Relaxed surfaces of Fe2Al5 (P63/mmc)

Miller indices refer to the conventional cell with roughly a = 7.6 Å, c = 7.7 Å. A slab's termination, or an adsorbate's site, needn't be the most stable one. Unless it was free, the lattice is the bulk crystal's, which may come from another functional.

A (0001) slab with H added as an adsorbate (80 Al, 32 Fe and 1 H atoms, net moment 0.4 μB), relaxed in RPBE with the first 57 atoms held:
113
Lattice="7.6976 0 0 0 13.3326 0 0 0 29.7992" pbc="T T F"
Al 0 13.315 5.978
Al 3.849 8.627 6.284
Al 0 2.514 6.496
Al 1.895 5.662 6.511
Al 5.802 5.662 6.511
Al 2.243 12.098 6.538
Al 5.455 12.098 6.538
Fe 3.849 10.66 7.526
Al 3.849 0.749 7.561
Al 2.362 3.202 7.62
Al 5.335 3.202 7.62
Fe 0 4.601 7.572
Al 1.464 9.691 7.555
Al 6.233 9.691 7.555
Fe 1.489 0.875 7.722
Fe 6.208 0.875 7.722
Al 0 7.241 7.736
Fe 0 11.63 7.709
Fe 3.849 5.175 7.906
Fe 2.515 7.507 7.943
Fe 5.182 7.507 7.943
Al 0 2.661 9.19
Al 2.334 11.959 9.151
Al 5.364 11.959 9.151
Al 1.551 5.372 9.325
Al 6.146 5.372 9.325
Al 3.849 9.26 9.406
Al 0 13.32 9.509
Al 3.849 6.656 9.944
Al 2.283 1.283 10.049
Al 5.414 1.283 10.049
Al 0 10.697 9.963
Al 3.849 4.044 10.237
Al 1.577 7.985 10.283
Al 6.121 7.985 10.283
Fe 0 1.525 11.635
Fe 1.342 12.522 11.635
Fe 6.356 12.522 11.635
Fe 3.849 2.079 11.656
Al 1.547 3.487 11.675
Al 6.15 3.487 11.675
Fe 2.366 5.783 11.726
Fe 5.331 5.783 11.726
Al 0 6.21 11.693
Fe 3.849 8.372 11.724
Fe 0 9.133 11.683
Al 2.303 10.25 11.692
Al 5.395 10.25 11.692
Al 3.849 12.848 11.66
Al 3.849 4.041 13.123
Al 1.581 7.976 13.116
Al 6.117 7.976 13.116
Al 2.288 1.303 13.261
Al 5.41 1.303 13.261
Al 0 10.726 13.335
Al 3.849 6.654 13.548
Al 0 0.011 13.752
Al 1.562 5.364 14.04
Al 6.136 5.364 14.04
Al 3.849 9.271 13.965
Al 0 2.627 14.184
Al 2.268 12.021 14.187
Al 5.43 12.021 14.187
Al 3.849 0.456 15.61
Fe 1.48 0.884 15.575
Fe 6.218 0.884 15.575
Al 2.301 3.182 15.63
Al 5.397 3.182 15.63
Al 0 7.157 15.646
Al 1.547 9.745 15.611
Al 6.151 9.745 15.611
Fe 3.849 10.861 15.62
Fe 0 11.626 15.575
Fe 0 4.6 15.651
Fe 3.849 5.141 15.654
Fe 2.507 7.468 15.653
Fe 5.19 7.468 15.653
Al 2.273 12.012 17.021
Al 5.424 12.012 17.021
Al 0 2.623 17.065
Al 1.557 5.381 17.278
Al 6.14 5.381 17.278
Al 0 0.008 17.362
Al 3.849 9.301 17.353
Al 3.849 6.676 17.779
Al 0 10.732 17.887
Al 2.296 1.295 17.978
Al 5.402 1.295 17.978
Al 3.849 4.011 18.109
Al 1.521 8.036 18.155
Al 6.177 8.036 18.155
Fe 0 1.498 19.397
Fe 1.329 12.478 19.361
Fe 6.369 12.478 19.361
Fe 2.377 5.806 19.581
Fe 5.321 5.806 19.582
Fe 3.849 8.333 19.592
Al 3.849 12.749 19.562
Fe 3.849 2.066 19.721
Al 1.49 3.481 19.704
Al 6.207 3.481 19.704
Al 0 5.907 19.797
Fe 0 9.348 19.766
Al 2.4 10.289 19.776
Al 5.297 10.289 19.776
Al 1.96 1.001 20.787
Al 5.737 1.001 20.787
Al 3.849 4.176 20.787
Al 1.612 7.896 20.757
Al 6.086 7.896 20.757
Al 0 11.353 21.032
Al 3.849 6.701 21.531
H 3.844 6.66 23.146

A (0001) slab with N added as an adsorbate (80 Al, 32 Fe and 1 N atoms, net moment 1.5 μB), relaxed in RPBE with the first 57 atoms held:
113
Lattice="7.6976 0 0 0 13.3326 0 0 0 29.7992" pbc="T T F"
Al 0 13.315 5.978
Al 3.849 8.627 6.284
Al 0 2.514 6.496
Al 1.895 5.662 6.511
Al 5.802 5.662 6.511
Al 2.243 12.098 6.538
Al 5.455 12.098 6.538
Fe 3.849 10.66 7.526
Al 3.849 0.749 7.561
Al 2.362 3.202 7.62
Al 5.335 3.202 7.62
Fe 0 4.601 7.572
Al 1.464 9.691 7.555
Al 6.233 9.691 7.555
Fe 1.489 0.875 7.722
Fe 6.208 0.875 7.722
Al 0 7.241 7.736
Fe 0 11.63 7.709
Fe 3.849 5.175 7.906
Fe 2.515 7.507 7.943
Fe 5.182 7.507 7.943
Al 0 2.661 9.19
Al 2.334 11.959 9.151
Al 5.364 11.959 9.151
Al 1.551 5.372 9.325
Al 6.146 5.372 9.325
Al 3.849 9.26 9.406
Al 0 13.32 9.509
Al 3.849 6.656 9.944
Al 2.283 1.283 10.049
Al 5.414 1.283 10.049
Al 0 10.697 9.963
Al 3.849 4.044 10.237
Al 1.577 7.985 10.283
Al 6.121 7.985 10.283
Fe 0 1.525 11.635
Fe 1.342 12.522 11.635
Fe 6.356 12.522 11.635
Fe 3.849 2.079 11.656
Al 1.547 3.487 11.675
Al 6.15 3.487 11.675
Fe 2.366 5.783 11.726
Fe 5.331 5.783 11.726
Al 0 6.21 11.693
Fe 3.849 8.372 11.724
Fe 0 9.133 11.683
Al 2.303 10.25 11.692
Al 5.395 10.25 11.692
Al 3.849 12.848 11.66
Al 3.849 4.041 13.123
Al 1.581 7.976 13.116
Al 6.117 7.976 13.116
Al 2.288 1.303 13.261
Al 5.41 1.303 13.261
Al 0 10.726 13.335
Al 3.849 6.654 13.548
Al 0 0.011 13.752
Al 6.136 5.362 14.027
Al 3.847 9.272 13.967
Al 1.56 5.364 14.056
Al 0.003 2.623 14.18
Al 2.267 12.023 14.182
Al 5.43 12.02 14.179
Al 3.851 0.459 15.61
Fe 1.49 0.885 15.579
Fe 6.215 0.875 15.567
Al 2.309 3.18 15.635
Al 5.389 3.17 15.623
Fe 7.666 4.582 15.65
Al 0.008 7.149 15.649
Al 6.152 9.743 15.6
Al 1.546 9.751 15.613
Fe 3.848 10.873 15.613
Fe 0.005 11.626 15.577
Fe 3.858 5.14 15.666
Fe 2.514 7.483 15.654
Fe 5.203 7.459 15.672
Al 2.286 12.024 17.03
Al 5.432 11.997 17.01
Al 0.002 2.637 17.07
Al 1.557 5.381 17.243
Al 6.115 5.364 17.28
Al 3.836 9.294 17.324
Al 0.015 0.004 17.352
Al 3.844 6.673 17.788
Al 5.43 1.275 17.947
Al 0.014 10.739 17.896
Al 2.298 1.326 18.013
Al 3.808 4 18.149
Al 6.172 8.039 18.14
Al 1.509 8.027 18.152
Fe 7.687 1.531 19.309
Fe 6.358 12.44 19.322
Fe 1.366 12.544 19.383
Fe 2.345 5.815 19.549
Fe 5.295 5.751 19.625
Fe 3.825 8.37 19.577
Al 3.857 12.78 19.591
Al 6.175 3.444 19.694
Al 7.675 5.933 19.73
Al 2.365 10.314 19.722
Al 5.298 10.291 19.723
Fe 3.964 2.027 19.758
Al 1.442 3.484 19.816
Fe 7.674 9.323 19.761
Al 5.937 0.901 20.809
Al 1.574 7.907 20.771
Al 6.064 7.895 20.763
Al 1.808 1.07 20.878
Al 3.746 4.214 20.915
Al 7.686 11.362 21.002
N 2.729 2.673 21.186
Al 3.801 6.735 21.35

A (0001) slab (80 Al and 32 Fe atoms), relaxed in RPBE with the first 57 atoms held:
112
Lattice="7.6976 0 0 0 13.3326 0 0 0 29.7992" pbc="T T F"
Al 0 13.315 5.978
Al 3.849 8.627 6.284
Al 0 2.514 6.496
Al 1.895 5.662 6.511
Al 5.802 5.662 6.511
Al 2.243 12.098 6.538
Al 5.455 12.098 6.538
Fe 3.849 10.66 7.526
Al 3.849 0.749 7.561
Al 2.362 3.202 7.62
Al 5.335 3.202 7.62
Fe 0 4.601 7.572
Al 1.464 9.691 7.555
Al 6.233 9.691 7.555
Fe 1.489 0.875 7.722
Fe 6.208 0.875 7.722
Al 0 7.241 7.736
Fe 0 11.63 7.709
Fe 3.849 5.175 7.906
Fe 2.515 7.507 7.943
Fe 5.182 7.507 7.943
Al 0 2.661 9.19
Al 2.334 11.959 9.151
Al 5.364 11.959 9.151
Al 1.551 5.372 9.325
Al 6.146 5.372 9.325
Al 3.849 9.26 9.406
Al 0 13.32 9.509
Al 3.849 6.656 9.944
Al 2.283 1.283 10.049
Al 5.414 1.283 10.049
Al 0 10.697 9.963
Al 3.849 4.044 10.237
Al 1.577 7.985 10.283
Al 6.121 7.985 10.283
Fe 0 1.525 11.635
Fe 1.342 12.522 11.635
Fe 6.356 12.522 11.635
Fe 3.849 2.079 11.656
Al 1.547 3.487 11.675
Al 6.15 3.487 11.675
Fe 2.366 5.783 11.726
Fe 5.331 5.783 11.726
Al 0 6.21 11.693
Fe 3.849 8.372 11.724
Fe 0 9.133 11.683
Al 2.303 10.25 11.692
Al 5.395 10.25 11.692
Al 3.849 12.848 11.66
Al 3.849 4.041 13.123
Al 1.581 7.976 13.116
Al 6.117 7.976 13.116
Al 2.288 1.303 13.261
Al 5.41 1.303 13.261
Al 0 10.726 13.335
Al 3.849 6.654 13.548
Al 0 0.011 13.752
Al 1.561 5.363 14.045
Al 6.137 5.361 14.034
Al 3.849 9.272 13.966
Al 0 2.624 14.176
Al 2.268 12.022 14.182
Al 5.43 12.021 14.182
Al 3.848 0.458 15.607
Fe 1.483 0.883 15.575
Fe 6.215 0.881 15.575
Al 2.301 3.181 15.627
Al 5.396 3.176 15.625
Fe 7.687 4.585 15.644
Al 0.006 7.15 15.639
Al 1.547 9.748 15.607
Al 6.151 9.747 15.607
Fe 3.849 10.868 15.615
Fe 0 11.626 15.577
Fe 3.857 5.141 15.663
Fe 2.513 7.478 15.664
Fe 5.198 7.468 15.665
Al 2.271 12.014 17.018
Al 5.425 12.012 17.016
Al 0 2.621 17.065
Al 1.567 5.384 17.244
Al 6.134 5.383 17.258
Al 3.851 9.3 17.334
Al 7.696 0.009 17.357
Al 3.85 6.678 17.79
Al -0.001 10.735 17.893
Al 2.298 1.294 17.978
Al 5.399 1.292 17.975
Al 3.847 4.004 18.11
Al 1.518 8.038 18.147
Al 6.184 8.04 18.148
Fe 7.694 1.49 19.395
Fe 1.326 12.488 19.358
Fe 6.363 12.491 19.358
Fe 2.36 5.789 19.575
Fe 5.34 5.792 19.578
Fe 3.849 8.367 19.588
Al 3.844 12.756 19.563
Fe 3.854 2.066 19.731
Al 1.487 3.463 19.68
Al 6.21 3.466 19.683
Al 0.002 5.916 19.74
Al 2.385 10.306 19.745
Al 5.31 10.305 19.744
Fe 0 9.339 19.777
Al 1.954 1.006 20.782
Al 5.743 1.002 20.793
Al 3.85 4.153 20.805
Al 1.606 7.899 20.759
Al 6.092 7.899 20.761
Al 7.693 11.371 21.017
Al 3.848 6.683 21.321
